Relaxed structures: I-42d MgSiAs2(001) on P63/mmc MoTe2(0001)

3 cells of MgSiAs2(001) on 10 of MoTe2(0001), with [010] along [1-100]; the film is strained by +4.1% and +0.1% in the plane and −3.0% along its normal. The learned potential PET-MAD placed the film on the substrate, for up to three pairs of terminations. DFT then relaxed up to 6 Å on each side of the interface, with the rest of the substrate held and the rest of the film rigid, and the same atoms of each slab alone.

The interface (54 As, 27 Mg, 40 Mo, 27 Si and 80 Te atoms), relaxed in r2SCAN+rVV10:
228
Lattice="0 6.1415 0 -17.7291 0 0 0 0 64" pbc="T T F"
Te -15.961 1.024 6.819
Te -12.415 1.024 6.819
Te -8.87 1.024 6.819
Te -5.324 1.024 6.819
Te -1.778 1.024 6.819
Te -14.188 4.094 6.819
Te -10.642 4.094 6.819
Te -7.097 4.094 6.819
Te -3.551 4.094 6.819
Te -0.005 4.094 6.819
Mo -14.19 2.048 8.609
Mo -10.644 2.048 8.609
Mo -7.099 2.048 8.609
Mo -3.553 2.048 8.609
Mo -0.007 2.048 8.609
Mo -15.963 5.119 8.609
Mo -12.417 5.119 8.609
Mo -8.871 5.119 8.609
Mo -5.326 5.119 8.609
Mo -1.78 5.119 8.609
Te -15.962 1.024 10.403
Te -12.416 1.024 10.403
Te -8.87 1.024 10.403
Te -5.325 1.024 10.403
Te -1.779 1.024 10.403
Te -14.189 4.094 10.403
Te -10.643 4.094 10.403
Te -7.098 4.094 10.403
Te -3.552 4.094 10.403
Te -0.006 4.094 10.403
Te -14.183 2.047 13.88
Te -10.637 2.047 13.88
Te -7.092 2.047 13.88
Te -3.546 2.047 13.88
Te 0 2.047 13.88
Te -15.956 5.118 13.88
Te -12.41 5.118 13.88
Te -8.865 5.118 13.88
Te -5.319 5.118 13.88
Te -1.773 5.118 13.88
Mo -15.956 1.024 15.676
Mo -12.41 1.024 15.676
Mo -8.865 1.024 15.676
Mo -5.319 1.024 15.676
Mo -1.773 1.024 15.676
Mo -14.183 4.094 15.676
Mo -10.637 4.094 15.676
Mo -7.092 4.094 15.676
Mo -3.546 4.094 15.676
Mo 0 4.094 15.676
Te -14.183 2.047 17.471
Te -10.637 2.047 17.471
Te -7.092 2.047 17.471
Te -3.546 2.047 17.471
Te 0 2.047 17.471
Te -15.956 5.118 17.471
Te -12.41 5.118 17.471
Te -8.865 5.118 17.471
Te -5.319 5.118 17.471
Te -1.773 5.118 17.471
Te -15.956 1.024 21
Te -12.41 1.024 21
Te -8.865 1.024 21
Te -5.319 1.024 21
Te -1.773 1.024 21
Te -14.183 4.094 21
Te -10.637 4.094 21
Te -7.092 4.094 21
Te -3.546 4.094 21
Te 0 4.094 21
Mo -14.183 2.047 22.796
Mo -10.637 2.047 22.796
Mo -7.092 2.047 22.796
Mo -3.546 2.047 22.796
Mo 0 2.047 22.796
Mo -15.956 5.118 22.796
Mo -12.41 5.118 22.796
Mo -8.865 5.118 22.796
Mo -5.319 5.118 22.796
Mo -1.773 5.118 22.796
Te -15.956 1.024 24.591
Te -12.41 1.024 24.591
Te -8.865 1.024 24.591
Te -5.319 1.024 24.591
Te -1.773 1.024 24.591
Te -14.183 4.094 24.591
Te -10.637 4.094 24.591
Te -7.092 4.094 24.591
Te -3.546 4.094 24.591
Te 0 4.094 24.591
Te -17.715 2.059 28
Te -14.169 2.072 28.026
Te -3.592 2.063 28.018
Te -15.946 5.103 28.025
Te -1.795 5.104 27.996
Te -10.631 2.073 28.101
Te -7.125 2.074 28.099
Te -12.407 5.138 28.084
Te -8.874 5.127 28.119
Te -5.368 5.129 28.088
Mo -1.782 1.021 29.75
Mo -15.937 1.013 29.786
Mo -3.55 4.106 29.829
Mo -0.018 4.112 29.812
Mo -8.87 1.028 29.902
Mo -12.44 1.064 29.856
Mo -5.338 1.052 29.86
Mo -14.194 4.095 29.858
Mo -10.655 4.12 29.906
Mo -7.112 4.1 29.923
Te 0 2.027 31.525
Te -3.5 2.042 31.582
Te -14.238 2.052 31.638
Te -15.982 5.122 31.631
Te -1.787 5.161 31.595
Te -7.09 2.043 31.699
Te -10.663 2.053 31.666
Te -8.894 5.125 31.724
Te -5.293 5.147 31.661
Te -12.453 5.173 31.652
As -12.3 3.04 34.261
As -0.714 3.104 34.31
As -4.391 2.866 34.522
Mg -16.169 4.415 34.953
Mg -3.433 5.328 35.05
Mg -10.152 4.35 35.071
Si -13.212 1.087 35.234
Si -1.402 1.164 35.421
Si -6.209 2.179 35.523
As -13.863 3.51 36.126
As -5.575 0.086 36.273
As -8.076 3.293 36.345
As -17.195 0.219 36.388
As -11.307 0.206 36.364
As -1.949 3.497 36.447
Mg -3.773 1.733 37.305
Mg -15.346 1.677 37.469
Mg -9.621 1.675 37.706
Si -12.519 4.816 37.669
Si -6.74 4.771 37.674
Si -0.572 4.842 37.81
As -16.857 3.407 38.945
As -5.152 3.467 38.884
As -2.227 6.129 38.921
As -11.087 3.465 38.959
As -14.009 6.095 38.956
As -8.128 6.097 38.995
Mg -12.536 1.712 40.233
Mg -6.626 1.712 40.233
Mg -0.717 1.712 40.233
Si -15.494 4.78 40.245
Si -9.584 4.78 40.245
Si -3.674 4.78 40.245
As -16.752 0.174 41.534
As -10.842 0.174 41.534
As -4.933 0.174 41.534
As -14.23 3.251 41.534
As -8.32 3.251 41.534
As -2.41 3.251 41.534
Si -15.491 1.713 42.818
Si -9.582 1.713 42.818
Si -3.672 1.713 42.818
Mg -12.536 4.782 42.841
Mg -6.626 4.782 42.841
Mg -0.717 4.782 42.841
As -14.018 0.416 44.121
As -8.108 0.416 44.121
As -2.198 0.416 44.121
As -16.967 3.005 44.123
As -11.057 3.005 44.123
As -5.148 3.005 44.123
Si -12.539 1.71 45.422
Si -6.629 1.71 45.422
Si -0.719 1.71 45.422
Mg -15.491 4.783 45.409
Mg -9.581 4.783 45.409
Mg -3.672 4.783 45.409
As -17.184 0.18 46.711
As -11.275 0.18 46.711
As -5.365 0.18 46.711
As -13.797 3.245 46.71
As -7.888 3.245 46.71
As -1.978 3.245 46.71
Mg -15.491 1.711 48.017
Mg -9.581 1.711 48.017
Mg -3.672 1.711 48.017
Si -12.536 4.784 47.994
Si -6.627 4.784 47.994
Si -0.717 4.784 47.994
As -16.973 3.487 49.298
As -11.063 3.487 49.298
As -5.153 3.487 49.298
As -14.012 6.075 49.3
As -8.102 6.075 49.3
As -2.193 6.075 49.3
Mg -12.536 1.712 50.586
Mg -6.626 1.712 50.586
Mg -0.717 1.712 50.586
Si -15.494 4.78 50.598
Si -9.584 4.78 50.598
Si -3.674 4.78 50.598
As -16.773 0.153 51.916
As -10.864 0.153 51.916
As -4.954 0.153 51.916
As -14.219 3.249 51.853
As -8.309 3.249 51.853
As -2.399 3.249 51.853
Si -15.492 1.744 53.128
Si -9.582 1.744 53.128
Si -3.673 1.744 53.128
Mg -12.551 4.721 53.258
Mg -6.641 4.721 53.258
Mg -0.731 4.721 53.258
As -14.044 0.423 54.441
As -8.134 0.423 54.441
As -2.225 0.423 54.441
As -16.906 2.985 54.575
As -10.996 2.985 54.575
As -5.087 2.985 54.575
Si -12.172 1.185 55.596
Si -6.263 1.185 55.596
Si -0.353 1.185 55.596
Mg -15.742 5.12 55.808
Mg -9.832 5.12 55.808
Mg -3.922 5.12 55.808
As -17.7 5.933 57.234
As -11.79 5.933 57.234
As -5.881 5.933 57.234

The strained slab of I-42d MgSiAs2(001) alone (54 As, 27 Mg and 27 Si atoms), relaxed in r2SCAN+rVV10:
108
Lattice="0 6.1415 0 -17.7291 0 0 0 0 38.4" pbc="T T F"
As -4.498 2.796 7.635
As -0.729 3.146 7.792
As -12.506 3.176 7.779
Mg -3.638 5.209 8.483
Si -13.261 1.224 8.909
Si -1.498 1.184 8.87
Si -6.168 2.195 8.911
Mg -16.373 4.233 9.018
Mg -10.401 4.17 9.036
As -13.86 3.606 9.773
As -5.549 0.166 9.867
As -8.013 3.291 9.893
As -2.018 3.559 9.86
As -17.322 0.306 9.988
As -11.323 0.309 9.995
Mg -3.707 1.707 10.896
Mg -15.314 1.614 10.967
Si -6.722 4.786 11.216
Mg -9.531 1.676 11.31
Si -12.525 4.912 11.294
Si -0.665 4.859 11.353
As -16.875 3.435 12.444
As -5.133 3.475 12.426
As -2.249 0.001 12.521
As -11.08 3.494 12.492
As -14.037 6.134 12.574
As -8.098 6.078 12.585
Mg -12.557 1.736 13.795
Mg -6.647 1.736 13.795
Mg -0.738 1.736 13.795
Si -15.514 4.804 13.807
Si -9.605 4.804 13.807
Si -3.695 4.804 13.807
As -16.773 0.198 15.096
As -10.863 0.198 15.096
As -4.954 0.198 15.096
As -14.251 3.274 15.096
As -8.341 3.274 15.096
As -2.431 3.274 15.096
Si -15.512 1.737 16.38
Si -9.602 1.737 16.38
Si -3.693 1.737 16.38
Mg -12.557 4.805 16.403
Mg -6.647 4.805 16.403
Mg -0.738 4.805 16.403
As -14.039 0.44 17.683
As -8.129 0.44 17.683
As -2.219 0.44 17.683
As -16.988 3.028 17.686
As -11.078 3.028 17.686
As -5.168 3.028 17.686
Si -12.56 1.733 18.984
Si -6.65 1.733 18.984
Si -0.74 1.733 18.984
Mg -15.512 4.806 18.971
Mg -9.602 4.806 18.971
Mg -3.692 4.806 18.971
As -17.205 0.203 20.273
As -11.296 0.203 20.273
As -5.386 0.203 20.273
As -13.818 3.269 20.272
As -7.908 3.269 20.272
As -1.999 3.269 20.272
Mg -15.512 1.734 21.579
Mg -9.602 1.734 21.579
Mg -3.692 1.734 21.579
Si -12.557 4.808 21.556
Si -6.648 4.808 21.556
Si -0.738 4.808 21.556
As -16.994 3.511 22.86
As -11.084 3.511 22.86
As -5.174 3.511 22.86
As -14.033 6.099 22.862
As -8.123 6.099 22.862
As -2.214 6.099 22.862
Mg -12.557 1.736 24.148
Mg -6.647 1.736 24.148
Mg -0.738 1.736 24.148
Si -15.514 4.804 24.16
Si -9.605 4.804 24.16
Si -3.695 4.804 24.16
As -14.239 3.272 25.415
As -8.33 3.272 25.415
As -2.42 3.272 25.415
As -16.794 0.176 25.479
As -10.884 0.176 25.479
As -4.975 0.176 25.479
Si -15.513 1.767 26.69
Si -9.603 1.767 26.69
Si -3.693 1.767 26.69
Mg -12.572 4.744 26.82
Mg -6.662 4.744 26.82
Mg -0.752 4.744 26.82
As -14.065 0.447 28.004
As -8.155 0.447 28.004
As -2.245 0.447 28.004
As -16.927 3.008 28.137
As -11.017 3.008 28.137
As -5.108 3.008 28.137
Si -12.193 1.208 29.158
Si -6.283 1.208 29.158
Si -0.374 1.208 29.158
Mg -15.763 5.144 29.37
Mg -9.853 5.144 29.37
Mg -3.943 5.144 29.37
As -17.721 5.956 30.797
As -11.811 5.956 30.797
As -5.902 5.956 30.797
